Relaxed structures: Ag(001) on TiO2-ended SrTiO3(001) (cubic perovskite structure)

The metal film is strained to fit the substrate, and the learned potential PET-MAD placed it. DFT then relaxed the substrate's upper half and the film's two nearest planes, with the rest of the film rigid.

The substrate's slab alone (45 O, 15 Sr and 15 Ti atoms), relaxed in r2SCAN+rVV10:
75
Lattice="3.8971 7.7941 0 -7.7941 3.8971 0 0 0 29.4887" pbc="T T F"
O -1.949 1.949 5.5
O -5.846 5.846 5.5
O -1.949 5.846 5.5
O 1.948 5.846 5.5
O -1.949 9.743 5.5
Sr -7.793 3.898 5.688
Sr -3.896 3.898 5.688
Sr 0.001 3.898 5.688
Sr -3.896 7.795 5.688
Sr 0.001 7.795 5.688
O -3.897 1.949 7.447
Ti -1.947 1.949 7.401
O 0 1.949 7.447
O -5.844 3.897 7.447
O -1.947 3.897 7.447
Ti -5.844 5.846 7.401
O -3.897 5.846 7.447
Ti -1.947 5.846 7.401
O 0 5.846 7.447
Ti 1.95 5.846 7.401
O -5.844 7.794 7.447
O -1.947 7.794 7.447
O 1.95 7.794 7.447
O -3.897 9.743 7.447
Ti -1.947 9.743 7.401
Sr 0 0 9.417
O -1.949 1.948 9.417
Sr -3.897 3.897 9.417
Sr 0 3.897 9.417
O -5.846 5.846 9.417
O -1.949 5.846 9.417
O 1.949 5.846 9.417
Sr -3.897 7.794 9.417
Sr 0 7.794 9.417
O -1.949 9.743 9.417
Ti -1.924 1.968 11.331
Ti -5.821 5.866 11.331
Ti -1.924 5.865 11.331
Ti 1.974 5.865 11.331
Ti -1.923 9.762 11.331
O -0.013 1.936 11.353
O -5.862 3.888 11.352
O -1.965 3.887 11.351
O 1.933 3.887 11.351
O -3.911 5.833 11.351
O -0.014 5.833 11.353
O -1.966 7.785 11.351
O 1.932 7.785 11.352
O -3.911 9.731 11.353
O -0.014 9.73 11.351
O -1.966 1.936 13.314
O -5.858 5.834 13.315
O -1.966 5.832 13.315
O 1.933 5.832 13.314
O -1.963 9.729 13.315
Sr -7.773 3.916 13.424
Sr -3.878 3.915 13.42
Sr 0.02 3.914 13.421
Sr -3.876 7.813 13.422
Sr 0.02 7.812 13.422
Ti -1.899 1.992 15.15
O -0.046 1.912 15.24
O -5.885 3.859 15.24
O -1.99 3.859 15.243
O 1.907 3.86 15.242
O -3.943 5.813 15.247
O -0.046 5.811 15.244
Ti -5.793 5.892 15.151
Ti -1.898 5.89 15.152
Ti 1.999 5.891 15.151
O -1.99 7.756 15.242
O 1.906 7.755 15.238
O -3.942 9.709 15.243
O -0.045 9.708 15.244
Ti -1.898 9.788 15.152

The substrate's slab alone (45 O, 15 Sr and 15 Ti atoms), relaxed in r2SCAN+rVV10:
75
Lattice="3.8971 7.7941 0 -7.7941 3.8971 0 0 0 29.4887" pbc="T T F"
O -1.949 1.949 5.5
O -5.846 5.846 5.5
O -1.949 5.846 5.5
O 1.948 5.846 5.5
O -1.949 9.743 5.5
Sr -7.793 3.898 5.688
Sr -3.896 3.898 5.688
Sr 0.001 3.898 5.688
Sr -3.896 7.795 5.688
Sr 0.001 7.795 5.688
O -3.897 1.949 7.447
Ti -1.947 1.949 7.401
O 0 1.949 7.447
O -5.844 3.897 7.447
O -1.947 3.897 7.447
Ti -5.844 5.846 7.401
O -3.897 5.846 7.447
Ti -1.947 5.846 7.401
O 0 5.846 7.447
Ti 1.95 5.846 7.401
O -5.844 7.794 7.447
O -1.947 7.794 7.447
O 1.95 7.794 7.447
O -3.897 9.743 7.447
Ti -1.947 9.743 7.401
Sr 0 0 9.417
O -1.949 1.948 9.417
Sr -3.897 3.897 9.417
Sr 0 3.897 9.417
O -5.846 5.846 9.417
O -1.949 5.846 9.417
O 1.949 5.846 9.417
Sr -3.897 7.794 9.417
Sr 0 7.794 9.417
O -1.949 9.743 9.417
Ti -1.934 1.936 11.333
Ti -5.831 5.833 11.333
Ti -1.934 5.833 11.333
Ti 1.963 5.833 11.333
Ti -1.934 9.73 11.333
O -3.904 1.956 11.353
O -0.007 1.956 11.353
O -5.855 3.903 11.353
O -1.958 3.903 11.353
O 1.94 3.903 11.353
O -3.904 5.854 11.353
O -0.007 5.853 11.353
O -1.958 7.8 11.353
O 1.94 7.8 11.353
O -3.904 9.751 11.353
O -1.961 1.96 13.315
O -5.858 5.858 13.315
O -1.961 5.858 13.315
O 1.936 5.858 13.315
O -1.961 9.755 13.315
Sr -3.88 3.88 13.422
Sr 0.018 3.88 13.422
Sr -3.88 7.777 13.422
Sr 0.018 7.777 13.422
Sr -3.88 11.674 13.422
Ti -1.9 1.9 15.153
O -3.938 1.986 15.244
O -0.041 1.986 15.244
O -5.883 3.938 15.244
O -1.986 3.938 15.244
O 1.911 3.938 15.244
Ti -5.797 5.797 15.153
Ti -1.9 5.797 15.153
Ti 1.997 5.797 15.153
O -3.938 5.883 15.244
O -0.041 5.883 15.244
O -1.986 7.835 15.244
O 1.911 7.835 15.244
Ti -1.9 9.694 15.153
O -3.938 9.78 15.244

The strained film alone (36 Ag atoms), relaxed in r2SCAN+rVV10:
36
Lattice="3.8971 7.7941 0 -7.7941 3.8971 0 0 0 29.4887" pbc="T T F"
Ag 0.6 2.749 17.624
Ag -1.998 4.048 17.624
Ag -4.596 5.347 17.624
Ag 1.899 5.347 17.624
Ag -0.699 6.646 17.624
Ag -3.297 7.945 17.624
Ag 3.198 7.945 17.624
Ag 0.6 9.244 17.624
Ag -1.998 10.543 17.624
Ag -1.348 2.1 19.615
Ag -3.946 3.399 19.615
Ag -6.544 4.698 19.615
Ag -0.049 4.698 19.615
Ag -2.647 5.997 19.615
Ag -5.245 7.296 19.615
Ag 1.25 7.296 19.615
Ag -1.348 8.595 19.615
Ag -3.946 9.894 19.615
Ag 0.602 2.751 21.643
Ag -1.996 4.05 21.643
Ag -4.594 5.349 21.643
Ag 1.901 5.349 21.643
Ag -0.697 6.648 21.643
Ag -3.295 7.947 21.643
Ag 3.2 7.947 21.643
Ag 0.602 9.246 21.643
Ag -1.996 10.545 21.643
Ag -1.347 2.102 23.681
Ag -3.945 3.401 23.681
Ag -6.543 4.7 23.681
Ag -0.048 4.7 23.681
Ag -2.646 5.999 23.681
Ag -5.244 7.298 23.681
Ag 1.251 7.298 23.681
Ag -1.347 8.597 23.681
Ag -3.945 9.896 23.681
